Relaxed structures: Cd(0001) on TiN(110) (rock salt structure)

The metal film is strained to fit the substrate, and the learned potential PET-MAD placed it. DFT then relaxed the substrate's upper half and the film's two nearest planes, with the rest of the film rigid.

The strained film alone (40 Cd atoms), relaxed in r2SCAN+rVV10:
40
Lattice="2.9876 4.2251 0 -11.9505 8.4503 0 0 0 29.3857" pbc="T T F"
Cd -0.227 2.859 15.38
Cd 2.468 4.123 15.4
Cd -2.619 4.531 15.41
Cd 0.074 5.794 15.373
Cd -4.991 6.218 15.353
Cd -2.316 7.491 15.392
Cd -7.403 7.902 15.387
Cd -4.718 9.173 15.403
Cd -9.785 9.611 15.387
Cd -7.099 10.875 15.368
Cd -1.218 1.425 18.215
Cd 1.473 2.697 18.193
Cd -3.613 3.113 18.208
Cd -0.923 4.381 18.21
Cd -5.996 4.812 18.202
Cd -3.313 6.076 18.209
Cd -8.384 6.504 18.195
Cd -5.7 7.766 18.207
Cd -10.774 8.187 18.21
Cd -8.086 9.46 18.208
Cd -0.213 2.854 20.99
Cd 2.476 4.121 20.99
Cd -2.603 4.544 20.99
Cd 0.086 5.811 20.99
Cd -4.993 6.234 20.99
Cd -2.304 7.501 20.99
Cd -7.383 7.924 20.99
Cd -4.694 9.191 20.99
Cd -9.773 9.614 20.99
Cd -7.084 10.881 20.99
Cd -1.209 1.445 23.776
Cd 1.48 2.713 23.776
Cd -3.599 3.135 23.776
Cd -0.91 4.403 23.776
Cd -5.989 4.825 23.776
Cd -3.3 6.093 23.776
Cd -8.379 6.515 23.776
Cd -5.69 7.783 23.776
Cd -10.769 8.205 23.776
Cd -8.08 9.473 23.776

The substrate's slab alone (36 N and 36 Ti atoms), relaxed in r2SCAN+rVV10:
72
Lattice="2.9876 4.2251 0 -11.9505 8.4503 0 0 0 29.3857" pbc="T T F"
N -4.482 4.226 5.5
N -1.494 4.226 5.5
N 1.493 4.226 5.5
N -10.457 8.451 5.5
N -7.469 8.451 5.5
N -4.482 8.451 5.5
Ti -1.494 2.112 5.639
Ti 1.494 2.112 5.639
Ti -7.469 6.337 5.639
Ti -4.482 6.337 5.639
Ti -1.494 6.337 5.639
Ti -7.469 10.562 5.639
N -2.988 2.112 6.949
N 0 2.112 6.949
Ti -2.988 4.225 6.86
Ti -0.001 4.225 6.86
Ti 2.987 4.225 6.86
N -8.963 6.338 6.949
N -5.975 6.338 6.949
N -2.988 6.338 6.949
Ti -8.964 8.45 6.86
Ti -5.976 8.45 6.86
Ti -2.989 8.45 6.86
N -8.963 10.563 6.949
Ti -1.494 2.113 8.447
Ti 1.494 2.113 8.447
N -4.481 4.225 8.447
N -1.494 4.225 8.447
N 1.494 4.225 8.447
Ti -7.469 6.338 8.447
Ti -4.481 6.338 8.447
Ti -1.494 6.338 8.447
N -10.457 8.45 8.447
N -7.469 8.45 8.447
N -4.481 8.45 8.447
Ti -7.469 10.563 8.447
N -2.988 2.112 9.946
N 0 2.112 9.946
N -8.963 6.338 9.946
N -5.975 6.338 9.946
N -2.988 6.338 9.946
N -8.963 10.563 9.946
Ti 0 0 9.973
Ti -5.975 4.225 9.973
Ti -2.987 4.225 9.973
Ti 0 4.225 9.973
Ti -8.963 8.45 9.973
Ti -5.975 8.45 9.973
Ti -1.494 2.112 11.543
Ti 1.493 2.112 11.543
N -4.482 4.225 11.46
N -1.494 4.225 11.46
N 1.494 4.225 11.46
Ti -7.469 6.337 11.543
Ti -4.482 6.337 11.543
Ti -1.494 6.337 11.543
N -10.457 8.45 11.46
N -7.469 8.45 11.46
N -4.482 8.45 11.46
Ti -7.469 10.562 11.543
Ti -2.988 4.224 12.769
Ti 0 4.224 12.769
Ti 2.987 4.224 12.769
Ti -8.963 8.45 12.769
Ti -5.976 8.45 12.769
Ti -2.988 8.45 12.769
N -2.988 2.112 12.902
N 0 2.112 12.902
N -8.963 6.337 12.902
N -5.975 6.337 12.902
N -2.988 6.337 12.902
N -8.963 10.563 12.902

The strained film alone (40 Cd atoms), relaxed in r2SCAN+rVV10:
40
Lattice="2.9876 4.2251 0 -11.9505 8.4503 0 0 0 29.3857" pbc="T T F"
Cd 0.09 2.99 15.14
Cd 2.779 4.257 15.14
Cd -2.3 4.68 15.139
Cd 0.389 5.947 15.14
Cd -4.69 6.37 15.139
Cd -2.001 7.637 15.14
Cd -7.08 8.06 15.14
Cd -4.391 9.327 15.14
Cd -9.47 9.75 15.139
Cd -6.781 11.017 15.14
Cd -0.929 1.553 17.941
Cd 1.76 2.82 17.941
Cd -3.319 3.243 17.941
Cd -0.63 4.51 17.941
Cd -5.709 4.933 17.941
Cd -3.02 6.2 17.941
Cd -8.099 6.623 17.941
Cd -5.41 7.89 17.941
Cd -10.489 8.313 17.941
Cd -7.8 9.581 17.941
Cd 0.086 2.981 20.693
Cd 2.775 4.248 20.693
Cd -2.304 4.671 20.693
Cd 0.385 5.938 20.693
Cd -4.694 6.361 20.693
Cd -2.005 7.628 20.693
Cd -7.084 8.051 20.693
Cd -4.395 9.318 20.693
Cd -9.474 9.741 20.693
Cd -6.785 11.008 20.693
Cd -0.91 1.572 23.479
Cd 1.779 2.84 23.479
Cd -3.3 3.262 23.479
Cd -0.611 4.53 23.479
Cd -5.69 4.952 23.479
Cd -3.001 6.22 23.479
Cd -8.08 6.642 23.479
Cd -5.391 7.91 23.479
Cd -10.47 8.332 23.479
Cd -7.781 9.6 23.479
